Relaxed structures from a DFT study of interstitial H near the interface of orthorhombic Hf0.5Zr0.5O2(100) on amorphous SiO2

They can include metastable forms and reference structures, such as a clean host or a free molecule. Learned potentials proposed many of the starting structures, and made any amorphous part.

A periodic cell (HHf50O348Si74Zr50, charge +1), relaxed in HSE06:
523
Lattice="11.3553 11.343 0 -11.2586 11.343 0 0 0 25.8547" pbc="T T T"
O -1.616 7.976 0.021
O -1.563 19.321 0.013
O -0.103 10.254 0.055
O -0.054 21.597 0.055
O 2.883 5.997 0.165
O -6.345 7.646 0.241
O 4.959 7.646 0.236
O -4.512 12.409 0.177
O 6.799 12.402 0.194
O 2.935 17.341 0.163
O 0.347 6.774 0.325
O -4.034 8.843 0.268
O 7.273 8.842 0.255
O -1.942 13.227 0.285
O 9.364 13.228 0.293
O 0.4 18.117 0.321
O -8.852 10.922 0.376
O 2.455 10.917 0.377
O -6.353 15.478 0.41
O 4.95 15.466 0.433
Hf 1.147 16.308 0.948
Zr -2.189 4.118 0.963
Hf 1.099 4.966 0.951
Hf 3.561 9.285 1.049
Zr -8.837 13.171 0.951
Zr 2.471 13.172 0.957
Zr -2.136 15.461 0.952
Hf -7.742 9.296 1.062
Zr -0.011 8.589 1.2
Zr 0.043 19.93 1.196
Zr 4.652 5.84 1.299
Zr -4.465 10.692 1.279
Zr 6.838 10.679 1.286
Zr 4.702 17.184 1.298
Hf -3.075 7.391 1.41
Hf -0.791 11.943 1.439
Hf 10.516 11.943 1.44
Hf -5.338 14.126 1.363
Hf 5.972 14.117 1.386
Hf -3.024 18.734 1.396
O -2.512 10.744 1.756
O 8.796 10.744 1.758
O 4.299 12.948 1.792
O -7.008 12.958 1.787
O -0.341 15.051 1.846
O -0.394 3.706 1.854
O -4.713 6.196 1.885
O 1.86 8.455 1.889
O -4.663 17.548 1.873
O 1.912 19.805 1.898
O 2.021 3.405 2.446
O -5.967 10.092 2.416
O 5.321 10.089 2.407
O -3.564 14.672 2.433
O 2.075 14.749 2.449
O 0.939 1.086 2.452
O 0.984 12.434 2.464
O 7.748 14.664 2.456
O -2.414 5.608 2.598
O -1.394 7.928 2.566
O -2.365 16.953 2.589
O -1.347 19.267 2.556
O 3.213 5.586 2.662
O -7.145 7.923 2.665
O 4.157 7.919 2.659
O -0.275 10.229 2.693
O -4.773 12.372 2.747
O 3.277 16.926 2.671
O -0.224 21.567 2.691
O 6.534 12.362 2.774
O 0.712 6.147 2.943
O 0.768 17.49 2.937
O -3.809 8.68 2.973
O 7.491 8.701 2.952
O -8.271 10.742 3.018
O 3.015 10.745 3.035
O -5.959 15.388 3.006
O 5.359 15.37 3.032
O -1.506 1.625 3.122
O -1.459 12.974 3.106
Zr 0.264 2.848 3.612
Zr 2.423 7.328 3.61
Zr 4.635 11.846 3.615
Zr -6.645 11.858 3.612
Zr 0.315 14.193 3.616
Zr 2.481 18.663 3.614
Zr -4.244 5.115 3.663
Zr -2.037 9.696 3.724
Zr 9.266 9.686 3.709
Zr -4.194 16.461 3.65
Hf 3.436 4.078 4.016
Hf -0.996 6.304 4.018
Hf -5.649 8.593 3.967
Hf 5.652 8.593 3.957
Hf -10.024 10.864 3.958
Hf 1.256 10.884 3.985
Hf -3.298 13.16 4.02
Hf 8.007 13.156 4.043
Hf 3.491 15.418 4.028
Hf -0.944 17.639 4.011
O -0.948 4.248 4.542
O -5.466 6.536 4.486
O 5.848 6.543 4.474
O 1.263 8.797 4.509
O -3.194 11.108 4.532
O -7.738 13.333 4.464
O 3.571 13.334 4.474
O -0.9 15.59 4.524
O 1.327 20.131 4.51
O 8.148 11.112 4.553
O 0.53 1.262 4.998
O -6.231 10.35 5.03
O 5.08 10.346 5.026
O 0.568 12.631 5.032
O -1.672 19.433 5.049
O 2.761 5.818 5.119
O -1.724 8.1 5.06
O -3.947 14.908 5.059
O 7.371 14.908 5.094
O 2.819 17.16 5.13
O 1.689 3.544 5.239
O -2.824 5.835 5.224
O 1.743 14.896 5.238
O -2.772 17.169 5.221
O -7.342 8.083 5.273
O 3.962 8.08 5.262
O -0.581 10.384 5.273
O -5.053 12.642 5.338
O -0.513 21.694 5.258
O 6.282 12.637 5.379
O 0.191 6.537 5.723
O -4.33 8.832 5.672
O 6.989 8.833 5.656
O -8.82 11.092 5.707
O 2.485 11.097 5.714
O -6.558 15.617 5.709
O 4.752 15.607 5.73
O 0.25 17.879 5.715
O -2.074 13.378 5.754
O 9.256 13.382 5.801
Zr -2.188 4.104 6.301
Zr 4.588 6.349 6.279
Zr 0.08 8.639 6.269
Zr -4.442 10.896 6.285
Zr 6.869 10.877 6.296
Zr -8.931 13.134 6.275
Zr 2.359 13.147 6.283
Zr -2.136 15.431 6.298
Zr 4.632 17.691 6.287
Zr 0.147 19.952 6.269
Hf 10.456 11.935 6.515
Hf 1.38 5.15 6.642
Hf -3.177 7.438 6.593
Hf -7.639 9.687 6.609
Hf 3.652 9.678 6.601
Hf -0.886 11.984 6.612
Hf -3.122 18.775 6.579
Hf -5.382 14.233 6.655
Hf 5.919 14.225 6.686
Hf 1.428 16.481 6.663
O -4.872 6.245 7.122
O 1.925 8.566 7.13
O -4.82 17.605 7.11
O 1.98 19.939 7.146
O -0.356 3.976 7.201
O -2.625 10.855 7.181
O 8.688 10.87 7.186
O -7.113 13.111 7.187
O 4.181 13.11 7.19
O -0.304 15.347 7.176
O 0.797 1.188 7.563
O -1.406 7.968 7.644
O 5.399 10.248 7.645
O 0.88 12.49 7.599
O -1.361 19.327 7.641
O 3.156 5.688 7.684
O -5.894 10.257 7.656
O -3.619 14.8 7.716
O 3.206 17.02 7.703
O -2.526 5.702 7.841
O -0.272 10.232 7.827
O 7.717 14.761 7.776
O -2.47 17.057 7.84
O -0.226 21.598 7.83
O 2.038 3.43 7.93
O -7.031 8.001 7.873
O 4.274 7.999 7.866
O 2.039 14.758 7.947
O -4.728 12.528 7.98
O 6.536 12.518 8.027
O 0.767 6.259 8.347
O -3.783 8.586 8.322
O 7.523 8.605 8.307
O 0.816 17.649 8.331
O 3.06 10.828 8.364
O -8.233 10.867 8.355
O -1.478 13.125 8.417
O -5.991 15.334 8.409
O 5.315 15.314 8.443
O -1.532 1.708 8.507
Zr -4.361 5.251 8.921
Zr 2.505 7.451 8.877
Zr 9.21 9.746 8.881
Zr -2.084 9.755 8.885
Zr -4.297 16.588 8.908
Zr 2.558 18.794 8.887
Zr 0.298 2.997 8.965
Zr -6.5 12.01 8.96
Zr 4.743 11.982 8.955
Zr 0.231 14.245 8.954
Hf -10.065 10.834 9.137
H 10.165 12.385 9.114
Hf -1.091 6.437 9.181
Hf 1.212 10.842 9.151
Hf -1.033 17.786 9.182
Hf 3.474 4.077 9.349
Hf -5.599 8.73 9.292
Hf 5.704 8.725 9.28
Hf -3.315 13.293 9.35
Hf 7.834 13.32 9.443
Hf 3.477 15.399 9.363
O -5.598 6.632 9.693
O 5.719 6.636 9.68
O 1.214 8.787 9.651
O 1.261 20.145 9.653
O -0.985 4.364 9.833
O -0.926 15.729 9.831
O 0.644 1.264 10.049
O -2.997 11.302 9.971
O 8.319 11.332 9.995
O -7.711 13.344 9.995
O 3.574 13.327 9.989
O 0.682 12.579 10.11
O -1.7 8.176 10.23
O -6.138 10.496 10.243
O 5.176 10.489 10.243
O -1.642 19.532 10.229
O 2.752 5.854 10.254
O 2.782 17.195 10.26
O -2.88 5.989 10.4
O -0.588 10.398 10.363
O -3.94 15.078 10.404
O -2.829 17.345 10.396
O -0.553 21.787 10.37
O -7.413 8.227 10.547
O 3.903 8.227 10.539
O 7.318 15.099 10.465
O 1.619 3.585 10.604
O -5.052 12.825 10.627
O 1.662 14.908 10.637
O 6.218 12.828 10.674
O -4.276 8.988 10.934
O 7.042 8.995 10.924
O 0.011 6.576 11.009
O -6.573 15.683 11.044
O 0.072 17.936 11.008
O -9.048 10.876 11.107
O 2.276 10.872 11.12
O -2.087 13.584 11.138
O 4.692 15.669 11.074
O -2.175 2.235 11.166
Zr 4.469 6.438 11.443
Zr 0.123 8.688 11.443
Zr 0.179 20.05 11.447
Zr -2.26 4.305 11.51
Zr -9.076 12.906 11.505
Zr 2.218 12.921 11.521
Zr -2.209 15.649 11.494
Zr 4.5 17.775 11.455
Zr -4.561 10.992 11.681
Zr 6.711 10.968 11.707
Hf -1.269 11.781 11.666
Hf 9.983 11.765 11.725
Hf -3.073 7.585 11.833
Hf -3.016 18.931 11.83
Hf 1.242 5.306 11.858
Hf 1.277 16.636 11.861
O 6.395 6.423 12.147
Hf -5.341 14.416 12.11
O -4.927 6.412 12.158
Hf 5.933 14.438 12.176
O 1.817 8.25 12.274
Hf -7.951 9.536 12.324
Hf 3.339 9.518 12.311
O 1.864 19.63 12.286
O -0.43 4.021 12.508
O -0.395 15.362 12.523
O 0.269 1.512 12.57
O 8.414 11.131 12.637
O -2.85 11.16 12.591
O 0.319 12.855 12.606
O 3.02 5.845 12.831
O 3.047 17.198 12.841
O -1.418 8.209 12.877
O -0.345 10.351 12.94
O -1.362 19.557 12.877
O -2.53 5.835 12.993
O -7.794 12.344 12.952
O 3.506 12.39 12.977
O -2.476 17.184 12.985
O -0.314 21.707 12.963
O -6.135 10.422 13.082
O 5.142 10.433 13.085
O -5.179 12.639 13.13
O -6.689 7.785 13.174
O 4.625 7.781 13.169
O 6.113 12.645 13.163
O -3.802 15.193 13.223
O 1.898 3.295 13.253
O 1.93 14.652 13.291
O 7.496 15.193 13.263
Si 0.286 2.889 13.396
Si 0.321 14.237 13.422
O -4.016 8.331 13.514
O 7.29 8.339 13.508
Si -5.198 7.285 13.568
Si 6.116 7.284 13.561
O -6.73 14.777 13.557
O 4.567 14.813 13.617
O 0.815 5.875 13.771
Si -6.469 11.877 13.779
Si 4.815 11.886 13.798
O 0.84 17.236 13.771
Si -0.972 9.3 14.021
Si -0.931 20.638 14.034
Si -3.44 16.537 14.142
Si -3.493 5.201 14.162
O -8.601 9.891 14.181
O 2.698 9.881 14.168
Si 2.29 6.146 14.323
Si 2.311 17.505 14.33
Si 3.166 3.525 14.375
Si 3.189 14.887 14.415
O -4.815 6.079 14.619
O -4.762 17.414 14.604
O -0.27 2.677 14.845
O 0.308 8.737 14.808
O 0.355 20.093 14.821
O -0.241 14.026 14.87
O -2.1 9.61 15.135
O 9.192 9.602 15.139
O 2.9 4.904 15.164
O 2.542 7.465 15.191
Si 1.874 8.947 15.179
O 2.912 16.269 15.19
O 2.579 18.822 15.198
Si 1.92 20.307 15.191
O -6.506 12.033 15.402
O 4.778 12.029 15.421
O -2.618 5.021 15.499
O -8.4 13.709 15.463
O 2.899 13.728 15.505
O -2.568 16.355 15.482
O -10.916 11.646 15.982
O 0.4 11.646 15.991
Si -0.252 1.781 16.189
Si -0.216 13.115 16.204
Si -7.168 13.185 16.366
Si 4.137 13.19 16.39
O -1.786 7.37 16.469
O -6.214 14.502 16.534
O -1.745 18.708 16.463
Si -2.088 8.958 16.636
O -1.767 12.922 16.604
O 9.551 12.948 16.586
O 5.105 14.496 16.557
Si -2.055 20.294 16.64
Si -1.9 5.787 16.745
O 1.788 9.563 16.69
Si -1.861 17.123 16.735
O 1.825 20.922 16.705
O -0.506 5.027 17.06
O -0.471 16.363 17.065
Si 0.554 10.503 17.153
Si 0.58 21.855 17.156
O 0.543 2.653 17.29
O 0.571 13.983 17.314
O -3.781 14.412 17.325
O -3.51 9.159 17.434
O 7.78 9.151 17.437
O -0.847 9.693 17.393
O 7.539 14.405 17.353
O -0.817 21.036 17.393
Si -5.239 14.924 17.753
Si 6.082 14.919 17.775
O -7.601 12.745 17.869
O 3.711 12.747 17.892
Si -2.577 13.511 17.866
Si 8.756 13.51 17.87
Si -0.22 3.819 18.116
O -2.679 5.571 18.125
Si -0.193 15.157 18.126
O -2.652 16.918 18.109
O -5.184 16.498 18.152
O 6.141 16.494 18.167
O 0.877 11.321 18.513
O -10.492 11.356 18.51
O -1.56 3.096 18.704
O -3.186 12.283 18.7
O 8.18 12.263 18.699
O -1.543 14.443 18.703
Si -4.219 8.917 18.902
Si 7.064 8.914 18.903
Si -3.975 5.809 19.021
O -5.721 14.088 19.045
Si -3.945 17.152 19.009
O 5.598 14.085 19.068
O -5.831 9.061 19.192
O 5.451 9.056 19.19
O 0.669 4.327 19.335
O -3.991 7.381 19.299
O 7.294 7.379 19.3
Si -7.027 13.189 19.34
O 0.695 15.662 19.347
Si 4.291 13.187 19.359
O 1.271 6.893 19.695
O 1.33 18.223 19.687
O -3.501 9.952 19.913
O 7.772 9.955 19.915
Si 0.322 10.939 19.982
Si -2.803 11.401 19.992
Si 8.503 11.385 20.009
O 0.648 20.703 20.03
Si 0.363 22.272 19.988
O 0.551 9.363 20.078
O -1.229 11.249 20.091
O -6.576 11.874 20.134
O 4.743 11.87 20.149
O 10.066 11.177 20.168
O -3.848 5.063 20.44
Si 1.163 5.428 20.375
O -8.203 8.686 20.416
O 3.077 8.711 20.422
O -7.98 14.001 20.385
O 3.339 13.996 20.405
O -3.81 16.4 20.423
Si 1.206 16.764 20.376
Si 1.542 8.224 20.578
Si -6.603 8.786 20.614
Si 4.681 8.786 20.615
Si 1.612 19.557 20.561
O 2.633 5.093 20.917
O 2.673 16.424 20.924
O -10.258 11.751 21.148
O 1.043 11.76 21.152
O -6.185 15.679 21.233
O 5.121 15.701 21.237
O -3.26 12.211 21.286
O 8.03 12.222 21.281
Si 3.556 3.894 21.43
O -6.085 7.447 21.367
O 5.191 7.44 21.361
Si 3.61 15.24 21.441
O 0.191 5.509 21.672
O -6.248 9.938 21.699
O 5.052 9.928 21.706
Si -6.577 11.506 21.714
Si 4.73 11.498 21.727
Si -4.68 15.948 21.702
Si 6.627 15.954 21.713
O 0.237 16.861 21.674
O 1.059 7.931 22.101
O 1.108 19.285 22.082
O -4.028 14.592 22.263
O 7.263 14.59 22.274
O -7.994 11.764 22.387
O 3.31 11.759 22.391
Si -4.017 12.997 22.434
Si 7.282 12.996 22.444
O -5.51 12.398 22.534
Si -9.568 11.975 22.573
Si 1.738 11.978 22.575
O 5.795 12.384 22.556
Si 0.455 6.611 22.837
O -4.756 17.104 22.836
Si 0.508 17.969 22.829
O -4.8 5.761 22.853
Si -5.823 7.019 22.906
Si 5.472 7.012 22.898
O 3.337 3.656 23.023
O 3.399 15.002 23.035
O 1.376 2.104 23.168
O 1.431 13.452 23.171
O 4.102 6.669 23.667
O -0.901 6.753 23.697
O -10.071 10.899 23.686
O 1.23 10.904 23.688
O 4.155 18.027 23.668
O -0.846 18.109 23.692
O -5.116 8.214 23.765
O 6.181 8.207 23.755
O -3.177 12.737 23.797
O 8.127 12.74 23.806
O 1.621 6.212 23.865
O 1.676 17.574 23.858
Si 2.488 2.835 24.134
Si 2.544 14.178 24.139
Si 2.837 6.932 24.67
Si 2.89 18.286 24.673
O -7.959 13.076 24.974
O 3.351 13.074 24.98
O 2.678 8.46 25.171
O 2.728 19.81 25.182
Si -1.11 6.435 25.286
Si -5.412 8.673 25.265
Si 5.892 8.671 25.256
Si -10.162 11.09 25.27
Si 1.145 11.089 25.272
Si -3.322 13.245 25.294
Si 7.981 13.243 25.305
Si -1.056 17.781 25.278
O 1.862 3.569 25.497
O -0.622 4.791 25.547
O 1.915 14.912 25.499
O -0.568 16.137 25.536
O 5.223 10.094 25.645
O -6.083 10.097 25.65
O -3.807 14.746 25.657
O 7.493 14.741 25.676
O 0.592 1.21 25.791
O -2.657 5.889 25.841
O 0.645 12.553 25.799
O -2.603 17.235 25.831
